Relaxed structures from a DFT study of the etch step (*O)3Sn(OH) + HCl(g) → (*O)3SnCl + H2O(g) (HCl replacing OH; Sn in place of the reacting Si atom) on α-cristobalite SiO2(101) with 4.9 single silanols per nm²

They can include metastable forms, forms that only their symmetry keeps from distorting, and reference structures, such as a clean host or a free molecule. Many lattices were held, and may come from another functional. Learned potentials proposed many of the starting structures, and made any amorphous part.

A slab (1 Cl, 15 H, 63 O, 31 Si and 1 Sn atoms), relaxed in r2SCAN+rVV10 with the first 40 atoms held:
111
Lattice="12.8567 0 0 -2.0524 12.6918 0 0 0 25" pbc="T T F"
H 7.08 2.814 6
H 3.353 5.987 6
H -0.375 9.16 6
H 8.755 12.333 6
H 1.73 0.184 6.474
H 10.859 3.357 6.474
H 7.132 6.53 6.474
H 3.405 9.703 6.474
O 5.86 1.102 7.332
O 2.133 4.275 7.332
O 11.262 7.448 7.332
O 7.535 10.621 7.332
Si 6.589 2.542 7.355
Si 2.862 5.715 7.355
Si -0.866 8.888 7.355
Si 8.264 12.061 7.355
Si 2.254 0.294 7.843
O 9.266 0.518 7.774
Si 11.383 3.467 7.843
O 5.539 3.691 7.774
Si 7.656 6.64 7.843
O 1.812 6.864 7.774
Si 3.929 9.813 7.843
O 10.942 10.037 7.774
O 0 2.816 7.898
O 9.129 5.989 7.898
O 5.402 9.162 7.898
O 1.675 12.335 7.898
Si 5.232 0.017 8.345
O 2.383 1.84 8.29
Si 1.505 3.19 8.345
O 11.512 5.013 8.29
Si 10.634 6.363 8.345
O 7.785 8.186 8.29
Si 6.907 9.536 8.345
O 4.058 11.358 8.29
O 7.806 2.577 8.414
O 4.078 5.75 8.414
O 0.351 8.923 8.414
O 9.48 12.096 8.414
Si 10.777 11.239 8.849
Si 9.106 1.717 8.856
O 10.409 2.673 8.865
Si 5.379 4.892 8.854
O 6.68 5.849 8.864
Si 1.651 8.066 8.852
O 2.955 9.021 8.869
O -0.772 12.189 8.867
O 5.242 0.616 9.849
O 1.551 3.88 9.802
O 10.665 7.032 9.813
O 6.913 10.156 9.834
O 5.202 4.295 10.345
O 1.444 7.496 10.35
O 10.546 10.667 10.342
O 8.932 1.148 10.365
O 0.165 2.193 11.209
Si 0.885 3.641 11.244
O 9.096 5.476 11.214
Si 9.967 6.838 11.248
O 5.573 8.379 11.245
Si 4.46 0.449 11.251
Si 6.23 9.859 11.266
O 1.638 11.71 11.261
O 3.411 1.671 11.442
O -0.171 4.821 11.562
O 9.004 8.091 11.573
O 5.092 10.963 11.583
Si 9.503 1.476 11.854
Si 5.685 4.454 11.885
Si 1.925 7.695 11.883
Si 11.044 10.883 11.865
O 10.957 0.814 12.072
O 9.661 3.069 12.08
O 7.176 3.873 12.112
O 3.397 7.08 12.098
O -0.378 10.17 12.07
O -1.596 12.446 12.211
Si 12.506 1.149 12.341
Si 8.705 4.352 12.319
O 5.751 6.002 12.322
O 2.021 9.262 12.282
Si 1.148 10.618 12.35
O 2.037 3.705 12.385
O 11.122 6.795 12.384
Si 4.951 7.4 12.39
O 7.378 10.001 12.408
O 5.467 0.591 12.511
Si 3.302 2.733 12.672
Si -0.412 5.927 12.724
O 4.645 3.62 12.804
O 0.865 6.917 12.832
Si 8.723 9.165 12.754
O 9.968 10.195 12.86
O 8.511 0.862 12.965
Sn 5.007 12.293 12.987
O -0.115 1.813 13.809
O 8.935 4.971 13.808
O 5.092 8.088 13.849
O 1.352 11.346 13.799
H 0.804 1.786 14.121
O 2.916 1.95 14.052
H 9.847 4.936 14.132
O -0.77 5.187 14.131
H 3.355 1.103 14.207
H 5.983 8.222 14.197
O 8.394 8.41 14.156
H -0.364 4.329 14.301
H 8.777 7.539 14.307
H 1.443 10.78 14.57
Cl 4.82 11.461 15.106

A slab (1 Cl, 15 H, 63 O, 31 Si and 1 Sn atoms), relaxed in r2SCAN+rVV10 with the first 40 atoms held:
111
Lattice="12.8567 0 0 -2.0524 12.6918 0 0 0 25" pbc="T T F"
H 7.08 2.814 6
H 3.353 5.987 6
H -0.375 9.16 6
H 8.755 12.333 6
H 1.73 0.184 6.474
H 10.859 3.357 6.474
H 7.132 6.53 6.474
H 3.405 9.703 6.474
O 5.86 1.102 7.332
O 2.133 4.275 7.332
O 11.262 7.448 7.332
O 7.535 10.621 7.332
Si 6.589 2.542 7.355
Si 2.862 5.715 7.355
Si -0.866 8.888 7.355
Si 8.264 12.061 7.355
Si 2.254 0.295 7.843
O 9.267 0.518 7.774
Si 11.383 3.467 7.843
O 5.539 3.691 7.774
Si 7.656 6.64 7.843
O 1.812 6.864 7.774
Si 3.929 9.813 7.843
O 10.941 10.037 7.774
O 0 2.816 7.898
O 9.129 5.989 7.898
O 5.402 9.162 7.898
O 1.675 12.335 7.898
Si 5.232 0.017 8.345
O 2.383 1.84 8.29
Si 1.505 3.19 8.345
O 11.512 5.013 8.29
Si 10.634 6.363 8.345
O 7.785 8.186 8.29
Si 6.907 9.536 8.345
O 4.058 11.358 8.29
O 7.806 2.577 8.414
O 4.078 5.75 8.414
O 0.351 8.923 8.414
O 9.481 12.096 8.414
Si 10.777 11.238 8.849
Si 9.106 1.718 8.856
O 10.409 2.674 8.864
Si 5.379 4.892 8.853
O 6.68 5.848 8.863
Si 1.65 8.065 8.851
O 2.954 9.021 8.868
O -0.772 12.189 8.866
O 1.549 3.878 9.802
O 10.666 7.031 9.813
O 6.913 10.155 9.835
O 5.242 0.613 9.85
O 5.202 4.295 10.344
O 1.443 7.494 10.348
O 10.545 10.668 10.341
O 8.932 1.15 10.365
O 0.17 2.187 11.209
Si 0.886 3.637 11.245
O 9.1 5.469 11.21
Si 9.968 6.834 11.247
O 5.57 8.376 11.241
Si 4.46 0.446 11.252
Si 6.228 9.856 11.264
O 1.637 11.709 11.263
O 3.412 1.67 11.442
O -0.173 4.813 11.565
O 9.002 8.084 11.574
O 5.091 10.96 11.581
Si 9.503 1.474 11.855
Si 5.686 4.453 11.884
Si 1.924 7.691 11.881
Si 11.041 10.879 11.866
O 10.957 0.813 12.07
O 9.661 3.066 12.087
O 7.177 3.87 12.108
O 3.396 7.076 12.094
O -0.381 10.165 12.07
O -1.598 12.442 12.217
Si 12.506 1.146 12.342
Si 8.705 4.349 12.318
O 5.752 6 12.322
O 2.019 9.259 12.279
Si 1.145 10.614 12.349
O 2.038 3.703 12.385
O 11.122 6.79 12.383
Si 4.95 7.398 12.387
O 7.375 9.993 12.408
O 5.466 0.587 12.513
Si 3.303 2.731 12.672
Si -0.412 5.922 12.725
O 4.647 3.618 12.803
O 0.864 6.912 12.831
Si 8.721 9.158 12.754
O 9.964 10.19 12.858
O 8.511 0.855 12.963
Sn 5.006 12.287 12.988
O -0.117 1.815 13.809
O 8.931 4.976 13.805
O 5.087 8.088 13.845
O 1.345 11.343 13.798
H 0.802 1.787 14.123
O 2.917 1.948 14.051
H 9.841 4.938 14.134
O -0.769 5.183 14.134
H 3.359 1.104 14.209
H 5.977 8.225 14.195
O 8.396 8.402 14.156
H -0.373 4.318 14.295
H 8.768 7.524 14.299
H 1.377 10.782 14.578
Cl 4.82 11.449 15.104
